Relaxed structures from a DFT study of an O vacancy holding one H in amorphous In-Hf oxide (In:Hf = 5:1)

They can include metastable forms and reference structures, such as a clean host or a free molecule. Learned potentials proposed many of the starting structures, and made any amorphous part.

A periodic cell (HHf10In50O94, charge +1), relaxed in r2SCAN:
155
Lattice="12.6233 0 0 0 12.6233 0 0 0 12.6233" pbc="T T T"
O 3.006 0.141 0.091
O 11.825 7.262 0.064
O 2.471 4.154 0.238
O 3.455 7.064 0.233
In 7.551 8.89 0.158
O 9.962 5.285 0.272
O 3.954 10.1 0.253
In 7.91 5.631 0.418
In 1.382 7.026 0.467
O 10.825 10.246 0.543
In 11.594 12.243 0.496
In 3.154 2.226 0.638
In 10.306 2.996 0.835
O 5.632 5.04 0.779
Hf 6.248 2.905 0.889
In 7.781 12.202 0.978
In 2.131 10.952 1.095
In 0.622 3.925 1.186
O 1.168 1.907 1.272
O 9.087 7.838 1.327
O 8.344 3.163 1.371
O 1.11 9.025 1.358
O 6.12 8.134 1.678
O 8.178 10.308 1.698
O 5.725 11.742 1.723
In 4.679 6.515 1.833
O 11.018 1.171 1.874
O 4.732 1.749 1.858
O 1.056 5.79 2.133
In 10.509 6.273 2.074
O 0.422 11.646 2.137
O 11.401 4.063 2.286
Hf 9.945 9.427 2.278
In 4.948 9.806 2.266
O 8.26 5.804 2.52
O 8.238 0.15 2.923
O 6.287 3.412 2.907
O 3.328 10.959 2.905
In 0.506 0.879 3.013
O 11.307 7.967 3.016
In 4.446 0.211 3.212
O 3.36 7.366 3.229
In 0.336 9.474 3.269
In 8.197 3.966 3.452
In 7.395 7.498 3.506
O 11.018 10.555 3.602
In 10.02 0.674 3.727
O 5.649 6.18 3.902
O 2.445 0.716 4.019
O 0.606 2.744 4.011
O 3.055 4.259 3.999
Hf 1.939 6.025 3.978
O 8.652 9.152 4
In 7.709 11.121 4.111
O 10.411 5.574 4.203
O 5.765 9.112 4.165
O 9.648 2.701 4.405
Hf 11.559 3.899 4.392
In 5.206 4.079 4.543
O 5.845 12.12 4.614
O 0.952 7.842 4.713
O 11.829 0.366 4.77
O 0.362 5.207 4.917
Hf 4.517 7.576 5.018
O 4.398 2.175 5.114
Hf 2.374 2.612 5.059
In 11.623 7.016 5.162
O 0.651 10.413 5.175
O 9.418 11.948 5.334
O 7.343 4.104 5.422
O 7.901 6.941 5.59
In 1.984 11.895 5.644
O 3.041 6.382 5.703
Hf 11.149 10.848 5.688
O 3.661 9.25 5.778
In 5.3 10.53 5.923
O 10.889 8.795 5.954
O 7.378 10.391 6.159
O 11.412 3.257 6.335
In 8.691 8.752 6.271
O 1.488 1.16 6.447
In 8.714 2.744 6.407
O 3.88 12.101 6.433
In 5.381 0.987 6.495
In 1.76 8.773 6.547
O 7.389 1.143 6.637
O 5.128 4.663 6.673
In 11.957 1.234 6.764
Hf 6.893 5.674 6.844
O 5.539 7.313 6.785
O 2.152 3.581 6.894
O 11.801 6.14 7.122
O 12.1 11.808 7.255
In 8.367 12 7.332
O 9.859 1.189 7.507
O 9.785 10.388 7.466
In 3.351 5.348 7.577
O 2.216 10.684 7.595
In 0.129 4.299 7.664
O 8.664 4.425 7.7
O 5.755 11.564 7.915
O 2.773 7.534 8.091
O 9.194 7.641 8.099
O 0.321 8.872 8.134
O 4.119 1.349 8.272
H 9.855 1.445 8.445
In 2.069 1.877 8.392
In 10.211 5.782 8.361
In 10.888 8.832 8.508
O 12.608 2.199 8.6
In 4.785 8.175 8.563
Hf 3.765 11.728 8.587
In 0.517 10.93 8.838
O 1.641 5.222 8.861
O 6.795 5.878 8.904
O 6.688 8.948 9.002
O 1.912 12.434 9.419
O 6.998 2.306 9.523
O 11.484 4.467 9.514
In 1.058 7.222 9.451
O 4.149 9.986 9.645
O 8.299 12.003 9.566
In 7.863 4.203 9.727
O 4.228 4.353 9.833
O 11.54 7.211 9.826
In 6.435 10.843 9.812
In 7.927 7.508 9.881
In 4.943 2.177 10.06
O 11.497 10.232 10.108
In 11.28 2.474 10.319
O 9.283 5.756 10.312
O 4.44 7.166 10.332
O 4.907 12.526 10.351
O 2.313 2.294 10.473
In 8.364 1.256 10.81
In 2.292 4.378 10.781
In 9.624 10.874 10.872
O 1.507 8.499 11.098
O 8.87 9.006 11.059
In 1.438 0.503 11.336
In 5.339 5.543 11.265
O 0.831 5.788 11.341
Hf 11.288 5.753 11.326
O 12.037 0.865 11.429
In 3.589 8.684 11.429
O 7.107 4.183 11.667
O 6.977 7.046 11.778
O 6.72 10.732 11.897
O 4.808 2.69 12.043
In 12.349 9.279 12.037
O 11.807 3.696 12.111
O 0.73 11.21 12.071
O 9.458 12.461 12.204
In 4.973 12.008 12.37
O 6.959 1.14 12.482

A periodic cell (HHf10In50O94, charge +1), relaxed in HSE06:
155
Lattice="12.6233 0 0 0 12.6233 0 0 0 12.6233" pbc="T T T"
O 2.988 0.133 0.1
In 7.566 8.882 0.143
O 2.482 4.108 0.219
O 3.448 7.068 0.234
O 3.921 10.081 0.249
O 9.987 5.338 0.289
In 7.928 5.604 0.421
In 1.378 7.044 0.447
In 11.591 12.253 0.502
O 10.863 10.252 0.561
In 3.161 2.204 0.673
O 5.615 5.034 0.791
Hf 6.259 2.901 0.91
In 10.31 3.017 0.875
In 7.783 12.185 0.947
In 2.107 10.948 1.106
In 0.631 3.936 1.158
O 1.19 1.946 1.339
O 9.104 7.849 1.318
O 8.36 3.281 1.389
O 1.111 9.033 1.387
O 8.192 10.298 1.638
O 6.11 8.153 1.669
O 5.72 11.752 1.672
In 4.685 6.534 1.821
O 10.983 1.187 1.869
O 4.723 1.777 1.923
O 1.093 5.788 2.09
In 10.457 6.266 2.118
O 0.413 11.701 2.108
In 4.959 9.823 2.248
O 11.427 4.075 2.298
Hf 9.946 9.428 2.257
O 8.227 5.851 2.529
O 8.268 0.103 2.898
O 6.307 3.417 2.934
O 3.346 10.969 2.872
In 0.514 0.891 3.031
O 11.293 7.94 3.015
In 4.445 0.194 3.197
O 3.365 7.359 3.218
In 0.324 9.434 3.284
In 8.189 4.029 3.483
In 7.368 7.536 3.513
O 11.051 10.515 3.602
In 10.006 0.706 3.727
Hf 1.932 6.028 3.948
O 5.641 6.189 3.909
O 2.456 0.708 4.042
O 3.044 4.265 4.03
O 8.634 9.183 3.981
O 0.599 2.733 4.057
In 7.72 11.139 4.129
O 10.368 5.556 4.22
O 5.751 9.111 4.15
O 9.614 2.714 4.426
Hf 11.554 3.895 4.403
In 5.193 4.082 4.541
O 5.838 12.098 4.589
O 0.939 7.848 4.713
O 11.808 0.374 4.758
O 0.331 5.239 4.853
Hf 4.509 7.59 5.004
Hf 2.371 2.603 5.079
O 4.398 2.205 5.171
In 11.612 6.999 5.163
O 0.667 10.426 5.163
O 9.425 11.951 5.321
O 7.319 4.123 5.441
O 7.873 6.979 5.594
O 3.004 6.423 5.682
Hf 11.159 10.846 5.666
In 1.996 11.894 5.657
O 3.665 9.268 5.769
O 10.885 8.78 5.946
In 5.306 10.535 5.922
O 7.382 10.4 6.163
O 11.455 3.247 6.335
In 8.699 8.762 6.269
In 8.661 2.742 6.414
O 3.89 12.103 6.441
In 5.36 0.992 6.521
O 1.49 1.148 6.465
In 1.776 8.771 6.537
O 7.365 1.124 6.648
O 5.092 4.708 6.669
In 11.959 1.234 6.755
Hf 6.869 5.7 6.841
O 5.515 7.335 6.785
O 2.124 3.579 6.904
O 11.775 6.086 7.103
O 12.094 11.814 7.238
In 8.393 12 7.321
O 9.798 10.381 7.447
O 9.849 1.209 7.48
In 3.293 5.375 7.504
O 2.216 10.683 7.582
In 0.114 4.274 7.71
O 8.654 4.413 7.705
O 5.736 11.523 7.923
O 2.775 7.528 8.089
O 9.208 7.641 8.098
O 0.334 8.865 8.114
O 4.12 1.344 8.302
H 9.854 1.459 8.415
In 2.063 1.86 8.401
In 10.203 5.767 8.362
In 10.909 8.81 8.475
O 12.598 2.177 8.61
In 4.789 8.161 8.579
Hf 3.768 11.711 8.598
In 0.511 10.926 8.8
O 1.66 5.22 8.863
O 6.809 5.892 8.891
O 6.682 8.932 9.026
In 1.067 7.215 9.448
O 1.9 12.409 9.416
O 11.475 4.448 9.523
O 8.304 11.997 9.54
O 7.013 2.309 9.555
O 4.131 9.964 9.645
In 7.843 4.217 9.728
O 11.558 7.182 9.781
In 6.451 10.833 9.802
O 4.265 4.314 9.947
In 7.939 7.506 9.883
In 4.964 2.171 10.086
O 11.502 10.221 10.073
In 11.287 2.46 10.343
O 9.285 5.75 10.304
O 4.464 7.168 10.348
O 4.907 12.502 10.355
O 2.287 2.282 10.46
In 8.413 1.265 10.81
In 2.307 4.357 10.782
In 9.635 10.867 10.819
O 8.862 9.021 11.042
O 1.514 8.476 11.093
In 1.449 0.481 11.326
In 5.345 5.557 11.3
O 0.837 5.754 11.347
Hf 11.304 5.763 11.322
In 3.582 8.672 11.423
O 12.073 0.883 11.473
O 7.096 4.2 11.667
O 7.009 7.034 11.792
O 6.693 10.719 11.878
In 12.358 9.302 12.021
O 4.837 2.556 12.088
O 11.778 3.696 12.128
O 0.74 11.196 12.062
O 9.473 12.415 12.164
In 4.922 11.94 12.344
O 7.103 1.214 12.527
O 11.861 7.309 12.615

A periodic cell (HHf10In50O94, charge +1), relaxed in r2SCAN:
155
Lattice="12.6233 0 0 0 12.6233 0 0 0 12.6233" pbc="T T T"
O 2.991 0.06 0.058
O 9.874 5.271 0.186
O 11.809 7.156 0.174
In 7.559 8.865 0.163
O 2.365 4.099 0.324
O 3.393 7.03 0.255
O 3.961 10.058 0.264
In 10.119 2.995 0.541
In 7.826 5.582 0.488
In 3.079 2.163 0.633
In 1.344 6.934 0.586
O 10.851 9.987 0.66
O 5.577 5.009 0.782
Hf 6.155 2.882 0.919
In 11.503 11.928 0.86
O 1.022 1.688 0.985
In 7.782 12.162 0.979
In 2.142 10.889 1.104
O 8.213 3.236 1.339
In 0.526 3.779 1.288
O 1.11 8.975 1.336
O 9.038 7.774 1.391
O 6.109 8.1 1.701
O 8.19 10.276 1.661
O 5.722 11.729 1.733
In 4.652 6.496 1.85
O 11.05 1.059 1.884
O 4.639 1.734 1.874
In 10.533 6.243 1.993
O 11.207 3.934 2.159
O 0.913 5.701 2.238
In 4.978 9.789 2.291
O 0.505 11.512 2.298
Hf 9.879 9.349 2.382
O 8.244 5.761 2.578
O 8.23 0.127 2.925
O 6.224 3.356 2.938
O 3.338 10.918 2.903
In 0.49 0.849 2.968
O 11.301 7.948 3.044
In 4.408 0.172 3.216
O 3.327 7.326 3.25
In 0.33 9.449 3.27
In 8.155 3.896 3.443
In 7.383 7.463 3.547
O 10.997 10.572 3.593
In 10.009 0.69 3.731
O 0.668 2.84 3.672
O 5.635 6.176 3.938
O 2.415 0.728 3.968
O 3.096 4.284 3.967
Hf 1.924 5.994 4.028
O 10.533 5.582 4.12
O 8.58 9.176 4.054
O 5.741 9.102 4.205
In 7.694 11.181 4.211
O 9.65 2.706 4.349
Hf 11.547 3.873 4.272
In 5.214 4.077 4.595
O 5.794 12.127 4.638
O 11.851 0.431 4.736
O 0.925 7.806 4.728
Hf 2.374 2.631 4.982
Hf 4.502 7.577 5.049
O 4.358 2.178 5.131
O 0.436 5.064 5.073
In 11.579 7.069 5.138
O 0.65 10.387 5.191
O 9.442 11.959 5.331
O 7.367 4.103 5.441
O 7.92 6.961 5.632
O 3.028 6.378 5.734
Hf 11.158 10.86 5.691
In 1.886 11.954 5.692
O 3.65 9.251 5.827
O 10.827 8.839 5.94
In 5.272 10.55 5.974
O 11.338 3.349 6.211
O 7.367 10.478 6.237
In 8.634 8.818 6.33
O 1.431 1.251 6.365
In 5.353 0.972 6.504
In 8.778 2.735 6.46
O 3.804 12.143 6.458
O 7.349 1.165 6.622
In 1.738 8.807 6.563
O 5.153 4.662 6.709
In 11.817 1.294 6.757
O 2.278 3.611 6.822
O 5.53 7.313 6.814
Hf 6.911 5.674 6.864
O 11.786 6.287 7.113
O 12.153 11.855 7.211
In 0.241 4.461 7.314
In 8.56 12.209 7.406
O 9.869 1.293 7.518
O 9.813 10.446 7.519
In 3.387 5.364 7.61
O 2.175 10.726 7.646
O 8.65 4.481 7.701
O 5.647 11.567 7.939
O 2.765 7.575 8.1
O 9.188 7.67 8.114
O 0.298 8.904 8.124
O 4.08 1.381 8.348
In 2.08 1.956 8.328
O 0.075 2.463 8.294
In 10.207 5.79 8.305
In 10.887 8.847 8.517
In 4.763 8.216 8.581
Hf 3.703 11.741 8.637
O 1.622 5.237 8.804
In 0.47 10.982 8.865
O 6.762 5.873 8.951
O 6.671 8.967 9.039
In 1.06 7.248 9.449
O 7.093 2.302 9.512
O 11.525 4.624 9.494
O 1.866 12.505 9.505
O 8.284 12.082 9.631
In 7.911 4.218 9.738
O 4.115 10 9.69
In 6.438 10.896 9.794
O 4.17 4.278 9.857
O 11.553 7.342 9.944
In 7.92 7.516 9.892
In 5.094 2.141 10.063
O 11.488 10.252 10.131
In 12.049 2.78 10.22
O 9.298 5.795 10.266
O 4.377 7.14 10.325
O 4.933 12.538 10.371
O 1.649 2.442 10.501
O 11.868 0.776 10.739
In 2.297 4.449 10.842
In 9.578 10.868 10.798
In 8.436 1.381 10.951
O 1.471 8.666 11.011
O 8.9 8.979 11.08
In 5.368 5.55 11.196
H 11.072 0.582 11.266
Hf 11.247 5.792 11.303
O 0.887 5.91 11.312
In 3.53 8.654 11.445
In 1.306 0.486 11.457
O 7.023 4.188 11.624
O 6.972 7.031 11.796
O 6.748 10.732 11.892
O 4.714 2.611 12.024
In 12.299 9.181 11.994
O 11.871 3.773 12.086
O 0.517 11.312 12.219
O 9.643 12.356 12.251
In 4.978 11.969 12.375
O 6.927 1.11 12.534

A periodic cell (HHf10In50O94, charge +1), relaxed in HSE06:
155
Lattice="12.6233 0 0 0 12.6233 0 0 0 12.6233" pbc="T T T"
O 2.987 0.048 0.057
O 11.83 7.181 0.122
In 7.572 8.865 0.142
O 9.885 5.305 0.187
O 2.365 4.051 0.294
O 3.391 7.028 0.252
O 3.94 10.041 0.261
In 10.086 3.069 0.491
In 7.826 5.59 0.493
In 1.346 6.938 0.559
In 3.093 2.14 0.655
O 10.872 9.996 0.669
O 5.563 5.012 0.796
In 11.514 11.922 0.889
O 1.042 1.684 1.015
Hf 6.16 2.883 0.95
In 7.776 12.155 0.987
In 2.144 10.885 1.118
In 0.525 3.764 1.242
O 1.111 8.975 1.337
O 8.211 3.319 1.351
O 9.058 7.784 1.37
O 8.206 10.268 1.6
O 6.104 8.113 1.695
O 5.717 11.731 1.701
In 4.658 6.517 1.842
O 11.084 1.005 1.945
O 4.627 1.753 1.931
In 10.522 6.27 1.981
O 11.227 3.89 2.128
O 0.935 5.683 2.185
In 4.996 9.799 2.281
O 0.529 11.501 2.318
Hf 9.871 9.353 2.375
O 8.201 5.807 2.579
O 8.258 0.079 2.931
O 3.366 10.919 2.883
In 0.489 0.836 2.988
O 6.237 3.361 2.967
O 11.3 7.948 3.023
In 4.412 0.155 3.21
O 3.33 7.318 3.234
In 0.32 9.448 3.271
In 8.15 3.953 3.458
In 7.353 7.487 3.561
O 11.007 10.552 3.597
O 0.668 2.816 3.713
In 10.006 0.708 3.75
O 2.424 0.708 3.987
O 3.082 4.283 3.993
Hf 1.911 5.992 3.991
O 5.623 6.183 3.955
O 8.556 9.198 4.03
O 10.514 5.581 4.067
Hf 11.548 3.872 4.243
O 5.726 9.096 4.194
In 7.705 11.198 4.253
O 9.621 2.723 4.357
In 5.197 4.08 4.596
O 5.789 12.111 4.634
O 0.915 7.825 4.702
O 11.843 0.412 4.752
Hf 2.37 2.612 4.992
O 0.392 5.116 5.007
Hf 4.485 7.591 5.035
In 11.581 7.051 5.114
O 4.36 2.197 5.177
O 0.662 10.398 5.197
O 9.447 11.963 5.34
O 7.348 4.115 5.453
O 7.898 6.991 5.638
O 2.983 6.416 5.708
Hf 11.17 10.858 5.683
In 1.909 11.946 5.704
O 3.648 9.271 5.817
O 10.823 8.823 5.915
In 5.278 10.548 5.984
O 11.403 3.324 6.171
O 7.369 10.465 6.244
In 8.653 8.823 6.325
O 1.449 1.23 6.383
In 5.338 0.971 6.521
In 8.73 2.733 6.461
In 1.742 8.811 6.549
O 3.82 12.14 6.477
O 7.327 1.15 6.667
In 11.821 1.291 6.748
O 5.116 4.698 6.702
O 2.23 3.616 6.811
O 5.498 7.331 6.813
Hf 6.886 5.696 6.857
O 11.745 6.234 7.072
O 12.135 11.859 7.222
In 0.215 4.443 7.326
In 8.597 12.217 7.417
O 9.863 1.314 7.476
In 3.331 5.396 7.534
O 9.828 10.438 7.503
O 2.174 10.73 7.64
O 8.638 4.476 7.702
O 5.636 11.522 7.957
O 2.763 7.575 8.094
O 9.198 7.684 8.117
O 0.303 8.901 8.104
In 2.076 1.944 8.328
O 0.072 2.439 8.297
In 10.193 5.792 8.304
O 4.076 1.385 8.38
In 10.899 8.843 8.508
In 4.761 8.205 8.599
Hf 3.708 11.725 8.658
O 1.632 5.237 8.786
In 0.47 10.977 8.84
O 6.777 5.895 8.928
O 6.654 8.956 9.067
In 1.069 7.247 9.441
O 11.513 4.602 9.471
O 1.856 12.478 9.52
O 7.112 2.31 9.581
O 8.312 12.071 9.627
In 7.885 4.245 9.736
O 4.085 9.979 9.697
In 6.471 10.892 9.788
O 11.563 7.3 9.874
In 7.926 7.522 9.889
O 4.194 4.244 9.96
In 5.104 2.135 10.095
O 11.505 10.238 10.125
In 12.055 2.778 10.216
O 9.298 5.793 10.258
O 4.39 7.138 10.339
O 4.945 12.522 10.376
O 1.64 2.429 10.486
O 11.871 0.801 10.789
In 2.297 4.428 10.832
In 9.611 10.875 10.8
In 8.461 1.401 11.005
O 1.469 8.64 11.018
O 8.888 9.007 11.056
In 5.353 5.556 11.24
H 11.078 0.607 11.315
Hf 11.266 5.8 11.277
O 0.903 5.897 11.289
In 3.522 8.644 11.441
In 1.309 0.478 11.458
O 7.022 4.225 11.625
O 6.988 7.036 11.801
O 6.723 10.723 11.877
In 12.333 9.209 12.022
O 4.749 2.529 12.069
O 11.872 3.797 12.059
O 0.518 11.323 12.243
O 9.66 12.35 12.246
In 4.95 11.912 12.354
O 7.004 1.148 12.591

A periodic cell (HHf10In50O94, charge +1), relaxed in r2SCAN:
155
Lattice="12.6233 0 0 0 12.6233 0 0 0 12.6233" pbc="T T T"
O 3.029 0.142 0.091
O 3.582 6.961 0.126
O 11.805 7.194 0.085
In 7.49 8.93 0.103
O 2.504 4.144 0.236
O 3.958 10.085 0.242
O 9.887 5.221 0.272
In 1.435 6.995 0.407
In 7.896 5.861 0.482
O 10.838 10.198 0.542
In 11.599 12.203 0.469
In 3.202 2.222 0.657
O 5.751 5.065 0.716
In 10.358 2.922 0.872
Hf 6.302 2.853 0.955
In 7.811 12.219 1.006
In 2.146 10.94 1.079
O 1.194 1.888 1.232
In 0.643 3.913 1.17
O 9.024 7.784 1.262
O 1.139 8.98 1.321
O 8.41 2.923 1.51
O 8.198 10.289 1.59
O 6.143 8.105 1.692
O 5.74 11.721 1.72
O 11.075 1.122 1.887
O 4.763 1.72 1.897
In 4.726 6.475 1.869
O 1.112 5.793 2.089
In 10.554 6.221 2.051
O 0.435 11.607 2.119
O 11.43 4.083 2.268
Hf 9.915 9.389 2.259
In 4.964 9.797 2.253
O 8.284 5.77 2.566
O 8.277 0.111 2.947
O 6.281 3.48 2.906
O 3.329 10.927 2.896
In 0.512 0.862 2.984
O 11.284 7.941 2.979
In 4.416 0.179 3.237
O 3.391 7.385 3.195
In 0.323 9.461 3.223
In 8.227 3.917 3.484
In 7.424 7.468 3.543
O 11.011 10.516 3.563
In 10.055 0.675 3.744
O 0.621 2.763 3.943
O 5.668 6.179 3.93
O 2.421 0.713 4.016
O 3.068 4.271 3.982
Hf 1.949 6.032 3.952
O 8.61 9.174 3.965
O 10.432 5.56 4.202
O 5.701 9.154 4.184
In 7.718 11.155 4.181
O 9.701 2.689 4.422
Hf 11.578 3.891 4.393
In 5.207 4.053 4.577
O 5.844 12.147 4.622
O 0.96 7.852 4.689
O 11.874 0.346 4.761
O 0.378 5.228 4.893
Hf 2.355 2.624 5.044
Hf 4.533 7.596 5.013
O 4.374 2.163 5.106
O 0.668 10.388 5.145
In 11.624 7.004 5.17
O 9.464 11.93 5.32
O 7.361 4.059 5.436
O 7.937 6.953 5.599
O 3.052 6.401 5.66
Hf 11.175 10.825 5.664
In 1.868 11.965 5.686
O 10.866 8.786 5.916
In 5.317 10.588 5.954
O 3.822 9.156 6.167
O 7.403 10.447 6.201
O 11.458 3.295 6.33
In 8.677 8.789 6.302
O 1.411 1.232 6.44
O 3.816 12.134 6.396
In 5.373 1 6.512
In 8.783 2.706 6.499
In 1.723 8.812 6.541
O 7.376 1.149 6.644
O 5.115 4.618 6.691
O 5.553 7.229 6.744
In 11.845 1.24 6.824
Hf 6.902 5.642 6.809
O 2.15 3.614 6.868
O 11.8 6.159 7.152
O 12.134 11.798 7.216
In 8.566 12.149 7.368
In 3.324 5.369 7.526
O 9.83 10.398 7.476
O 9.88 1.257 7.567
O 2.145 10.726 7.575
In 0.108 4.3 7.689
O 8.645 4.458 7.706
O 5.677 11.627 7.896
O 2.663 7.494 8.046
O 9.177 7.664 8.109
O 0.291 8.89 8.157
O 4.09 1.398 8.264
In 2.044 1.906 8.372
In 10.183 5.796 8.379
In 4.671 8.289 8.371
O 12.614 2.231 8.637
In 10.868 8.833 8.551
Hf 3.702 11.783 8.553
O 1.643 5.181 8.873
O 6.75 5.899 8.86
O 6.608 8.988 8.889
In 0.47 10.951 8.86
In 1.014 7.189 9.432
O 1.86 12.468 9.414
O 11.418 4.452 9.529
O 6.936 2.383 9.603
O 4.066 10.048 9.581
O 8.282 12.001 9.58
In 7.751 4.272 9.698
In 6.404 10.878 9.734
In 7.815 7.54 9.81
O 11.516 7.19 9.853
O 4.24 4.429 9.978
In 4.873 2.197 10.104
O 11.473 10.223 10.144
O 4.383 7.327 10.187
In 11.172 2.413 10.251
O 9.203 5.768 10.319
O 4.872 12.561 10.341
O 2.41 2.271 10.474
In 8.374 1.244 10.762
In 2.242 4.336 10.778
In 9.588 10.854 10.887
O 8.807 8.988 11.011
O 1.495 8.428 11.125
Hf 11.24 5.702 11.342
O 0.807 5.752 11.343
In 3.562 8.796 11.332
In 1.437 0.521 11.352
O 12.031 0.861 11.416
In 5.02 5.803 11.401
O 6.867 7.047 11.71
O 6.654 10.704 11.817
O 7.502 3.997 11.885
H 8.397 3.663 12.036
O 0.75 11.186 12.046
O 4.89 2.719 12.102
O 11.797 3.676 12.114
In 12.346 9.235 12.052
O 9.475 12.435 12.219
In 5.009 12.034 12.36
O 6.945 1.086 12.477

A periodic cell (HHf10In50O94, charge +1), relaxed in HSE06:
155
Lattice="12.6233 0 0 0 12.6233 0 0 0 12.6233" pbc="T T T"
O 11.846 7.259 -0.001
O 3.012 0.144 0.093
O 3.571 6.958 0.143
In 7.499 8.929 0.088
O 2.509 4.101 0.219
O 3.93 10.079 0.236
O 9.915 5.281 0.291
In 1.423 7.01 0.391
In 7.91 5.86 0.493
In 11.599 12.214 0.486
O 10.872 10.206 0.558
In 3.204 2.207 0.697
O 5.751 5.065 0.737
In 10.362 2.943 0.917
Hf 6.315 2.849 0.978
In 7.819 12.199 0.976
In 0.647 3.922 1.146
In 2.124 10.943 1.088
O 9.013 7.788 1.246
O 1.216 1.928 1.318
O 1.142 8.989 1.34
O 8.425 3.026 1.537
O 8.211 10.282 1.558
O 6.122 8.125 1.657
O 5.741 11.727 1.674
O 11.048 1.135 1.897
O 4.757 1.735 1.949
In 4.731 6.492 1.867
O 1.131 5.788 2.047
In 10.489 6.185 2.119
O 0.431 11.654 2.099
Hf 9.921 9.371 2.232
In 4.976 9.812 2.238
O 11.448 4.094 2.293
O 8.255 5.811 2.585
O 8.29 0.077 2.922
O 6.289 3.474 2.937
O 3.35 10.944 2.855
In 0.508 0.867 3.014
O 11.263 7.897 2.961
In 4.419 0.163 3.221
O 3.376 7.372 3.176
In 0.316 9.422 3.231
In 8.209 3.969 3.521
In 7.384 7.518 3.544
O 11.05 10.46 3.559
In 10.025 0.704 3.751
Hf 1.931 6.028 3.918
O 5.648 6.189 3.911
O 8.616 9.188 3.945
O 2.435 0.702 4.042
O 0.602 2.737 4.007
O 3.045 4.266 4.009
O 5.744 9.123 4.141
O 10.385 5.536 4.243
In 7.719 11.149 4.176
O 9.663 2.701 4.448
Hf 11.567 3.878 4.42
In 5.186 4.066 4.573
O 5.83 12.106 4.596
O 0.927 7.851 4.671
O 11.839 0.344 4.756
O 0.346 5.247 4.839
Hf 4.504 7.619 4.985
Hf 2.346 2.608 5.07
O 0.682 10.403 5.135
O 4.372 2.2 5.167
In 11.61 6.985 5.173
O 9.458 11.909 5.293
O 7.331 4.084 5.463
O 3.008 6.435 5.63
O 7.891 6.996 5.602
Hf 11.184 10.825 5.636
In 1.91 11.945 5.693
O 10.869 8.771 5.918
O 3.709 9.255 5.881
In 5.311 10.574 5.949
O 7.394 10.437 6.189
O 11.498 3.28 6.346
In 8.688 8.799 6.292
O 3.839 12.14 6.423
In 5.352 1.004 6.532
O 1.419 1.201 6.462
In 8.73 2.705 6.511
In 1.735 8.816 6.506
O 7.346 1.131 6.663
O 5.076 4.702 6.671
O 5.509 7.316 6.743
In 11.844 1.232 6.825
Hf 6.874 5.688 6.807
O 2.122 3.606 6.889
O 11.783 6.105 7.133
O 12.126 11.793 7.207
In 8.581 12.144 7.344
In 3.261 5.403 7.447
O 9.863 1.249 7.498
O 9.831 10.39 7.455
O 2.171 10.714 7.574
In 0.101 4.277 7.74
O 8.626 4.462 7.707
O 5.669 11.554 7.911
O 2.705 7.529 8.019
O 9.196 7.661 8.101
O 0.313 8.878 8.124
O 4.1 1.385 8.3
In 2.043 1.877 8.381
In 10.185 5.779 8.376
In 4.719 8.237 8.462
In 10.895 8.815 8.501
Hf 3.719 11.76 8.575
O 12.608 2.208 8.655
O 6.759 5.929 8.849
In 0.48 10.94 8.818
O 1.67 5.21 8.87
O 6.623 8.964 8.96
In 1.04 7.203 9.417
O 1.857 12.439 9.415
O 11.422 4.441 9.542
O 6.95 2.398 9.636
O 4.065 10.012 9.596
O 8.295 12.003 9.562
In 7.736 4.292 9.697
In 6.435 10.87 9.74
O 11.541 7.167 9.798
In 7.868 7.534 9.826
In 4.891 2.191 10.134
O 4.29 4.392 10.089
O 11.487 10.212 10.101
O 4.348 7.29 10.232
In 11.195 2.416 10.297
O 9.211 5.767 10.304
O 4.883 12.539 10.351
O 2.392 2.268 10.455
In 8.415 1.252 10.761
In 2.274 4.33 10.777
In 9.615 10.855 10.838
O 8.812 9.011 11.011
O 1.501 8.42 11.11
In 1.45 0.502 11.338
O 0.821 5.721 11.349
Hf 11.267 5.728 11.341
In 3.549 8.783 11.346
In 5.032 5.804 11.45
O 12.071 0.887 11.473
O 6.889 7.035 11.714
O 6.641 10.699 11.813
O 7.507 4.029 11.886
H 8.38 3.651 12.036
In 12.359 9.265 12.034
O 0.757 11.179 12.042
O 4.906 2.615 12.146
O 11.769 3.682 12.141
O 9.496 12.398 12.186
In 4.963 11.977 12.345
O 7.069 1.149 12.509
